Relaxed structures: TaCo2B4

One point defect at a time was put into TaCo2B4: Ta vacancy; Co-on-Ta antisite; O interstitial. The perfect cell has 35 atoms. Its lattice was held, and the atoms relaxed.

A neutral Ta vacancy in TaCo2B4 (Immm), 35-atom cell, relaxed in PBEsol:
{"group": "C2/m", "cell": {"a": 9.579, "b": 12.357, "c": 6.793, "beta": 133.88}, "sites": [["B", "4g", 0, 0.4238, 0], ["B", "4h", 0, 0.1517, 0.5], ["B", "8j", 0.0972, 0.0745, 0.3916], ["B", "8j", 0.0989, 0.348, 0.896], ["B", "8j", 0.1886, 0.149, 0.2829], ["B", "8j", 0.2071, 0.426, 0.8061], ["Co", "4h", 0, 0.315, 0.5], ["Co", "8j", 0.0985, 0.1852, 0.8988], ["Co", "8j", 0.2003, 0.3128, 0.2986], ["Ta", "4i", 0.1054, 0.5, 0.4079], ["Ta", "4i", 0.2013, 0, 0.7985]]}

A neutral Ta vacancy in TaCo2B4 (Immm), 35-atom cell, relaxed in r2SCAN:
{"group": "C2/m", "cell": {"a": 9.604, "b": 12.374, "c": 6.811, "beta": 133.79}, "sites": [["B", "4g", 0, 0.4236, 0], ["B", "4h", 0, 0.1518, 0.5], ["B", "8j", 0.0975, 0.0748, 0.392], ["B", "8j", 0.0986, 0.3479, 0.8956], ["B", "8j", 0.189, 0.1488, 0.2837], ["B", "8j", 0.2069, 0.4258, 0.8055], ["Co", "4h", 0, 0.3145, 0.5], ["Co", "8j", 0.0986, 0.1852, 0.899], ["Co", "8j", 0.1999, 0.3125, 0.2978], ["Ta", "4i", 0.1052, 0.5, 0.4074], ["Ta", "4i", 0.2012, 0, 0.7986]]}

A neutral Co-on-Ta antisite in TaCo2B4 (Immm), 35-atom cell, spin-polarized, relaxed in PBEsol:
{"group": "C2/m", "cell": {"a": 9.579, "b": 12.357, "c": 6.793, "beta": 133.88}, "sites": [["B", "4g", 0, 0.4242, 0], ["B", "4h", 0, 0.1515, 0.5], ["B", "8j", 0.0987, 0.0745, 0.395], ["B", "8j", 0.1002, 0.3479, 0.8993], ["B", "8j", 0.1959, 0.1511, 0.2934], ["B", "8j", 0.2041, 0.4257, 0.8037], ["Co", "2a", 0, 0, 0], ["Co", "4h", 0, 0.3146, 0.5], ["Co", "8j", 0.097, 0.1853, 0.9012], ["Co", "8j", 0.2017, 0.3133, 0.3012], ["Ta", "4i", 0.1021, 0.5, 0.4036], ["Ta", "4i", 0.2006, 0, 0.7975]]}

A neutral Co-on-Ta antisite in TaCo2B4 (Immm), 35-atom cell, spin-polarized, relaxed in r2SCAN (doubtful):
{"group": "C2/m", "cell": {"a": 9.604, "b": 12.374, "c": 6.811, "beta": 133.79}, "sites": [["B", "4g", 0, 0.4241, 0], ["B", "4h", 0, 0.1517, 0.5], ["B", "8j", 0.0993, 0.3478, 0.8985], ["B", "8j", 0.0993, 0.0751, 0.3966], ["B", "8j", 0.1961, 0.1509, 0.2939], ["B", "8j", 0.2031, 0.4252, 0.8026], ["Co", "2a", 0, 0, 0], ["Co", "4h", 0, 0.3142, 0.5], ["Co", "8j", 0.0978, 0.1848, 0.9007], ["Co", "8j", 0.2007, 0.3127, 0.2996], ["Ta", "4i", 0.1025, 0.5, 0.4036], ["Ta", "4i", 0.2009, 0, 0.7977]]}

A neutral O interstitial in TaCo2B4 (Immm), 35-atom cell, relaxed in PBEsol:
36
Lattice="6.0412 -3.1054 0 3.0206 6.2108 0 -4.5309 -1.5527 6.1784" pbc="T T T"
Ta 3.03 0.001 0.008
Ta 9.053 3.104 0.008
Ta 3.021 3.105 0.069
B 4.531 -1.553 0.904
B 1.467 1.521 0.936
B 4.565 1.539 0.932
B 7.518 1.566 0.932
B 4.574 4.689 0.936
B 3.065 -1.507 1.887
B 3.018 1.4 1.906
B -0.045 1.507 1.887
B 6.041 1.553 1.894
B 3.023 4.811 1.906
O 3.021 3.105 2.208
Co 4.507 -3.106 2.322
Co 1.51 0 2.323
Co 4.555 0.001 2.322
Co 1.12 3.079 2.363
Co 4.922 3.132 2.363
Co 3.067 -1.525 3.932
Co -0.01 -1.428 3.926
Co 3.031 1.428 3.926
Co -0.047 1.525 3.932
Co 0 4.658 3.946
B 1.557 -3.104 4.338
B -1.51 0.014 4.348
B 1.51 0 4.333
B 4.53 -0.014 4.348
B 1.464 3.104 4.338
B 0 -3.105 5.166
B -3.017 0.003 5.289
B 0.002 0.025 5.302
B 3.019 -0.025 5.302
B -0.004 3.103 5.289
Ta 1.5 -1.56 6.171
Ta 1.521 1.56 6.171

A neutral O interstitial in TaCo2B4 (Immm), 35-atom cell, relaxed in r2SCAN:
36
Lattice="6.0552 -3.1193 0 3.0276 6.2385 0 -4.5414 -1.5596 6.1868" pbc="T T T"
Ta 6.046 -3.12 0.01
Ta 3.037 0.001 0.01
Ta 3.028 3.119 0.066
B 4.541 -1.56 0.908
B 1.47 1.526 0.938
B 4.577 1.544 0.933
B 7.534 1.576 0.933
B 4.585 4.712 0.938
B 3.071 -1.517 1.889
B 3.025 1.406 1.911
B -0.043 1.517 1.889
B 6.055 1.56 1.895
B 3.03 4.832 1.911
O 3.028 3.119 2.209
Co 4.517 -3.118 2.326
Co 1.514 0 2.329
Co 4.566 -0.001 2.326
Co 1.123 3.096 2.368
Co 4.932 3.142 2.368
Co 3.074 -1.536 3.934
Co -0.01 -1.428 3.933
Co 3.037 1.428 3.933
Co -0.046 1.536 3.934
Co 0 4.679 3.948
B 1.565 -3.119 4.348
B 1.514 0 4.338
B 1.463 3.119 4.348
B -1.51 0.014 4.355
B 4.538 -0.014 4.355
B 0 -3.119 5.167
B -3.023 0.001 5.296
B 0.004 0.028 5.306
B 3.024 -0.028 5.306
B -0.005 3.119 5.296
Ta 1.505 -1.566 6.18
Ta 1.522 1.566 6.18
